Relaxed structures: Pm-3m Ca3PN(110) on I4/mmm Ca4P2O(001)

2 cells of Ca3PN(110) on 3 of Ca4P2O(001), with [001] along [010]; the film is strained by +1.2% and −4.6% in the plane and +0.5% along its normal. The learned potential PET-MAD placed the film on the substrate, for up to three pairs of terminations. DFT then relaxed up to 6 Å on each side of the interface, with the rest of the substrate held and the rest of the film rigid, and the same atoms of each slab alone.

The interface (78 Ca, 14 N, 9 O and 32 P atoms), relaxed in r2SCAN+rVV10:
133
Lattice="4.4829 0 0 0 13.4488 0 0 0 57.6" pbc="T T F"
Ca 0.003 0.005 6.699
Ca 0.003 4.488 6.699
Ca 0.003 8.971 6.699
P 2.236 2.239 7.148
P 2.236 6.722 7.148
P 2.236 11.205 7.148
Ca 2.239 -0.001 9.209
Ca 4.48 2.241 9.212
Ca 2.239 4.482 9.209
O 4.482 4.481 9.168
Ca 4.48 6.724 9.212
Ca 2.239 8.965 9.209
O 4.482 8.964 9.168
Ca 4.48 11.207 9.212
O 4.482 13.447 9.168
P 2.241 2.241 11.268
P 2.241 6.724 11.268
P 2.241 11.207 11.268
Ca 0 0 11.828
Ca 0 4.483 11.828
Ca 0 8.966 11.828
Ca 2.241 2.241 14.131
Ca 2.241 6.724 14.131
Ca 2.241 11.207 14.131
P 0 0 14.691
P 0 4.483 14.691
P 0 8.966 14.691
Ca 2.241 0 16.732
Ca 0 2.241 16.732
O 2.241 2.241 16.732
Ca 2.241 4.483 16.732
Ca 0 6.724 16.732
O 2.241 6.724 16.732
Ca 2.241 8.966 16.732
Ca 0 11.207 16.732
O 2.241 11.207 16.732
P 0 0 18.773
P 0 4.483 18.773
P 0 8.966 18.773
Ca 2.241 2.241 19.332
Ca 2.241 6.724 19.332
Ca 2.241 11.207 19.332
Ca 0 0 21.636
Ca 0 4.483 21.636
Ca 0 8.966 21.636
P 2.241 2.241 22.195
P 2.241 6.724 22.195
P 2.241 11.207 22.195
O 0 8.973 24.025
Ca 2.241 4.508 24.116
Ca 2.241 13.435 24.138
O 0 -0.001 24.231
Ca 0 2.244 24.197
O 0 4.475 24.152
Ca 0 6.779 24.169
Ca 0 11.154 24.182
Ca 2.241 8.961 24.546
P 2.241 6.531 26.283
P 2.241 2.201 26.371
P 2.242 11.427 26.364
Ca 0 4.575 26.567
Ca 0 13.392 26.584
Ca 0 7.197 28.149
Ca 0 10.45 28.135
Ca 0 2.529 28.675
N 0 4.912 28.949
Ca 2.242 12.806 29.223
Ca 2.242 5.103 29.394
N 0 12.247 29.522
P 2.242 8.599 29.901
P 2.242 2.115 30.378
Ca 0 10.61 31.35
Ca 0 0.394 31.497
Ca 0 7.209 31.501
Ca 0 3.79 31.619
P 2.242 5.485 33.122
N 0 8.842 33.081
Ca 2.242 8.94 33.081
Ca 2.242 2.028 33.246
N 0 2.123 33.208
P 2.242 12.175 33.203
Ca 0 0.434 34.817
Ca 0 3.796 34.817
Ca 0 7.159 34.817
Ca 0 10.521 34.817
P 2.242 2.115 36.486
N 0 5.477 36.486
Ca 2.242 5.477 36.486
P 2.242 8.84 36.486
N 0 12.202 36.486
Ca 2.242 12.202 36.486
Ca 0 0.434 38.156
Ca 0 3.796 38.156
Ca 0 7.159 38.156
Ca 0 10.521 38.156
N 0 2.115 39.826
Ca 2.242 2.115 39.826
P 2.242 5.477 39.826
N 0 8.84 39.826
Ca 2.242 8.84 39.826
P 2.242 12.202 39.826
Ca 0 0.434 41.496
Ca 0 3.796 41.496
Ca 0 7.159 41.496
Ca 0 10.521 41.496
P 2.242 2.115 43.165
N 0 5.477 43.165
Ca 2.242 5.477 43.165
P 2.242 8.84 43.165
N 0 12.202 43.165
Ca 2.242 12.202 43.165
Ca 0 0.434 44.835
Ca 0 3.796 44.835
Ca 0 7.159 44.835
Ca 0 10.521 44.835
P 2.238 5.553 46.407
P 2.238 12.278 46.407
Ca 2.242 2.025 46.499
N 4.482 2.146 46.498
Ca 2.242 8.749 46.499
N 4.482 8.87 46.498
Ca 4.481 4.033 47.982
Ca 4.481 10.757 47.982
Ca 0 0.546 48.302
Ca 0 7.271 48.302
P 2.24 2.097 49.576
P 2.24 8.821 49.576
N 4.481 5.256 49.989
N 4.481 11.98 49.989
Ca 2.241 5.877 50.238
Ca 2.241 12.601 50.238
Ca 4.479 3.236 50.959
Ca 4.479 9.961 50.959

The strained slab of Pm-3m Ca3PN(110) alone (42 Ca, 14 N and 14 P atoms), relaxed in r2SCAN+rVV10:
70
Lattice="4.4829 0 0 0 13.4488 0 0 0 35.84" pbc="T T F"
Ca 4.482 3.195 6.786
Ca 4.482 9.92 6.786
Ca 2.241 5.86 7.542
Ca 2.241 12.585 7.542
N 0 5.225 7.739
N 0 11.949 7.739
P 2.241 2.081 8.133
P 2.241 8.806 8.133
Ca 4.482 0.557 9.443
Ca 4.482 7.281 9.443
Ca 0 4.031 9.752
Ca 0 10.755 9.752
Ca 2.241 2.038 11.236
N 0 2.154 11.222
Ca 2.241 8.762 11.236
N 0 8.878 11.222
P 2.241 5.565 11.283
P 2.241 12.289 11.283
Ca 0 0.438 12.911
Ca 0 3.8 12.911
Ca 0 7.162 12.911
Ca 0 10.524 12.911
P 2.241 2.119 14.581
N 0 5.481 14.581
Ca 2.241 5.481 14.581
P 2.241 8.843 14.581
N 0 12.206 14.581
Ca 2.241 12.206 14.581
Ca 0 0.438 16.251
Ca 0 3.8 16.251
Ca 0 7.162 16.251
Ca 0 10.524 16.251
N 0 2.119 17.921
Ca 2.241 2.119 17.921
P 2.241 5.481 17.921
N 0 8.843 17.921
Ca 2.241 8.843 17.921
P 2.241 12.206 17.921
Ca 0 0.438 19.59
Ca 0 3.8 19.59
Ca 0 7.162 19.59
Ca 0 10.524 19.59
P 2.241 2.119 21.26
N 0 5.481 21.26
Ca 2.241 5.481 21.26
P 2.241 8.843 21.26
N 0 12.206 21.26
Ca 2.241 12.206 21.26
Ca 0 0.438 22.93
Ca 0 3.8 22.93
Ca 0 7.162 22.93
Ca 0 10.524 22.93
P 2.238 5.557 24.501
P 2.238 12.281 24.501
Ca 2.241 2.029 24.594
N 4.482 2.15 24.593
Ca 2.241 8.753 24.594
N 4.482 8.874 24.593
Ca 4.481 4.036 26.077
Ca 4.481 10.761 26.077
Ca 4.482 0.55 26.396
Ca 4.482 7.274 26.396
P 2.239 2.1 27.671
P 2.239 8.825 27.671
N 4.481 5.26 28.084
N 4.481 11.984 28.084
Ca 2.24 5.881 28.333
Ca 2.24 12.605 28.333
Ca 4.478 3.24 29.054
Ca 4.478 9.964 29.054
